Relaxed structures: F-43m BN(110) on P-6m2 InSe(0001)

8 cells of BN(110) on 5 of InSe(0001), with [001] along [1-100]; the film is strained by −1.4% and −3.4% in the plane and +0.9% along its normal. The learned potential PET-MAD placed the film on the substrate, for up to three pairs of terminations. DFT then relaxed up to 6 Å on each side of the interface, with the rest of the substrate held and the rest of the film rigid, and the same atoms of each slab alone.

The interface (B88In40N88Se40), relaxed in r2SCAN+rVV10:
256
Lattice="0 6.9732 0 -10.0649 -3.4866 0 0 0 60.48" pbc="T T F"
Se -10.06 -3.48 7.026
Se -8.047 0.007 7.026
Se -4.021 0.007 7.026
Se -6.034 3.493 7.026
Se -2.008 3.493 7.026
In -10.06 -1.156 8.298
In -6.034 -1.156 8.298
In -8.047 2.331 8.298
In -4.021 2.331 8.298
In -2.008 5.817 8.298
In -6.039 -1.162 11.087
In -8.052 2.324 11.087
In -4.026 2.324 11.087
In 0 2.324 11.087
In -2.013 5.811 11.087
Se -8.052 0 12.355
Se -4.026 0 12.355
Se 0 0 12.355
Se -6.039 3.487 12.355
Se -2.013 3.487 12.355
Se -8.052 -2.324 15.477
Se -6.039 1.162 15.477
Se -2.013 1.162 15.477
Se -4.026 4.649 15.477
Se 0 4.649 15.477
In -8.052 0 16.745
In -4.026 0 16.745
In 0 0 16.745
In -6.039 3.487 16.745
In -2.013 3.487 16.745
In -8.052 0 19.532
In -4.026 0 19.532
In 0 0 19.532
In -6.039 3.487 19.532
In -2.013 3.487 19.532
Se -8.052 -2.324 20.8
Se -6.039 1.162 20.8
Se -2.013 1.162 20.8
Se -4.026 4.649 20.8
Se 0 4.649 20.8
Se -8.052 0 23.922
Se -4.026 0 23.922
Se 0 0 23.922
Se -6.039 3.487 23.922
Se -2.013 3.487 23.922
In -6.039 -1.162 25.19
In -8.052 2.324 25.19
In -4.026 2.324 25.19
In 0 2.324 25.19
In -2.013 5.811 25.19
In -6.039 -1.162 27.978
In -8.052 2.324 27.978
In -4.026 2.324 27.978
In 0 2.324 27.978
In -2.013 5.811 27.978
Se -8.052 0 29.246
Se -4.026 0 29.246
Se 0 0 29.246
Se -6.039 3.487 29.246
Se -2.013 3.487 29.246
Se -8.052 -2.324 32.367
Se -6.039 1.162 32.367
Se -2.013 1.162 32.367
Se -4.026 4.649 32.367
Se 0 4.649 32.367
In -8.053 0 33.632
In -4.026 0.001 33.616
In 0.001 0.001 33.632
In -6.04 3.488 33.622
In -2.013 3.487 33.623
In -8.049 0.012 36.423
In -4.027 0.013 36.386
In 0 0.01 36.424
In -6.036 3.495 36.398
In -2.016 3.497 36.401
Se -4.028 4.676 37.642
Se -8.038 -2.313 37.672
Se -6.022 1.181 37.658
Se -2.03 1.18 37.657
Se -0.009 4.657 37.674
N -9.032 -0.472 40.564
N -6.514 -0.478 40.566
N -4.001 -0.466 40.558
N -1.485 -0.477 40.565
N -9.036 3.015 40.561
N -6.516 3.017 40.56
N -4.001 3.007 40.567
N -1.486 3.017 40.56
B -7.772 0.186 40.786
B -5.259 0.197 40.776
B -2.742 0.196 40.778
B -0.229 0.187 40.787
B -7.776 3.682 40.772
B -5.257 3.678 40.781
B -2.745 3.676 40.784
B -0.226 3.683 40.773
B -9.031 -1.381 41.828
B -6.519 -1.384 41.829
B -4 -1.382 41.824
B -9.032 2.106 41.826
B -6.518 2.107 41.827
B -4 2.103 41.83
B -1.483 2.107 41.827
B -1.483 5.588 41.828
N -7.777 -2.242 41.854
N -7.775 1.245 41.853
N -5.261 1.248 41.853
N -2.74 1.248 41.853
N -0.224 1.249 41.851
N -5.259 4.733 41.853
N -2.742 4.732 41.855
N -0.223 4.733 41.853
N -9.034 -0.506 43.162
N -6.513 -0.507 43.162
N -3.999 -0.509 43.159
N -1.484 -0.509 43.16
B -7.773 0.363 43.173
B -5.256 0.365 43.171
B -2.741 0.364 43.171
B -0.226 0.365 43.171
N -9.033 2.979 43.161
N -6.515 2.981 43.161
N -4 2.978 43.163
N -1.485 2.979 43.162
B -2.743 3.85 43.174
B -7.774 3.85 43.172
B -5.256 3.852 43.172
B -0.228 3.852 43.171
N -7.774 -2.247 44.444
B -9.032 -1.372 44.444
B -6.516 -1.372 44.444
B -4 -1.372 44.444
N -7.774 1.239 44.444
N -5.258 1.239 44.444
N -2.742 1.239 44.444
N -0.225 1.239 44.444
B -9.032 2.114 44.444
B -6.516 2.114 44.444
B -4 2.115 44.444
B -1.483 2.115 44.444
N -5.258 4.726 44.444
N -2.742 4.726 44.444
N -0.225 4.726 44.444
B -1.483 5.601 44.444
N -9.032 -0.504 45.732
N -6.516 -0.504 45.732
N -4 -0.504 45.732
N -1.484 -0.504 45.732
B -7.774 0.371 45.732
B -5.258 0.371 45.732
B -2.741 0.371 45.732
B -0.225 0.371 45.732
N -9.032 2.982 45.732
N -6.516 2.982 45.732
N -4 2.982 45.732
N -1.484 2.982 45.732
B -7.774 3.858 45.732
B -5.258 3.858 45.732
B -2.741 3.858 45.732
B -0.225 3.858 45.732
N -7.774 -2.247 47.02
B -9.032 -1.372 47.019
B -6.516 -1.372 47.019
B -4 -1.372 47.019
N -7.774 1.239 47.02
N -5.258 1.239 47.02
N -2.742 1.239 47.02
N -0.225 1.239 47.02
B -9.032 2.114 47.019
B -6.516 2.114 47.019
B -4 2.115 47.019
B -1.483 2.115 47.019
N -5.258 4.726 47.02
N -2.742 4.726 47.02
N -0.225 4.726 47.02
B -1.483 5.601 47.019
N -9.032 -0.504 48.307
N -6.516 -0.504 48.307
N -4 -0.504 48.307
N -1.484 -0.504 48.307
B -7.774 0.371 48.307
B -5.258 0.371 48.307
B -2.741 0.371 48.307
B -0.225 0.371 48.307
N -9.032 2.982 48.307
N -6.516 2.982 48.307
N -4 2.982 48.307
N -1.484 2.982 48.307
B -7.774 3.858 48.307
B -5.258 3.858 48.307
B -2.741 3.858 48.307
B -0.225 3.858 48.307
N -7.774 -2.247 49.595
B -9.032 -1.372 49.595
B -6.516 -1.372 49.595
B -4 -1.372 49.595
N -7.774 1.239 49.595
N -5.258 1.239 49.595
N -2.742 1.239 49.595
N -0.225 1.239 49.595
B -9.032 2.114 49.595
B -6.516 2.114 49.595
B -4 2.115 49.595
B -1.483 2.115 49.595
N -5.258 4.726 49.595
N -2.742 4.726 49.595
N -0.225 4.726 49.595
B -1.483 5.601 49.595
N -9.033 -0.505 50.878
N -6.516 -0.505 50.878
N -4 -0.505 50.878
N -1.484 -0.505 50.878
B -7.774 0.368 50.859
B -5.258 0.368 50.859
B -2.741 0.368 50.859
B -0.225 0.368 50.859
N -9.033 2.981 50.878
N -6.516 2.981 50.878
N -4 2.981 50.878
N -1.484 2.981 50.878
B -7.774 3.855 50.859
B -5.258 3.855 50.859
B -2.741 3.855 50.859
B -0.225 3.855 50.859
N -7.775 -2.234 52.181
B -9.033 -1.375 52.203
B -6.517 -1.375 52.203
B -4 -1.375 52.203
N -7.775 1.252 52.181
N -5.259 1.252 52.181
N -2.743 1.252 52.181
N -0.226 1.252 52.181
B -9.033 2.111 52.203
B -6.517 2.111 52.203
B -4 2.111 52.203
B -1.484 2.111 52.203
N -5.259 4.739 52.181
N -2.743 4.739 52.181
N -0.226 4.739 52.181
B -1.484 5.598 52.203
B -7.775 0.185 53.243
B -5.259 0.185 53.243
B -2.743 0.185 53.243
B -0.226 0.185 53.243
B -7.775 3.671 53.243
B -5.259 3.671 53.243
B -2.743 3.671 53.243
B -0.226 3.671 53.243
N -9.033 -0.469 53.476
N -6.517 -0.469 53.476
N -4.001 -0.469 53.476
N -1.484 -0.469 53.476
N -9.033 3.017 53.476
N -6.517 3.018 53.476
N -4.001 3.017 53.476
N -1.484 3.017 53.476
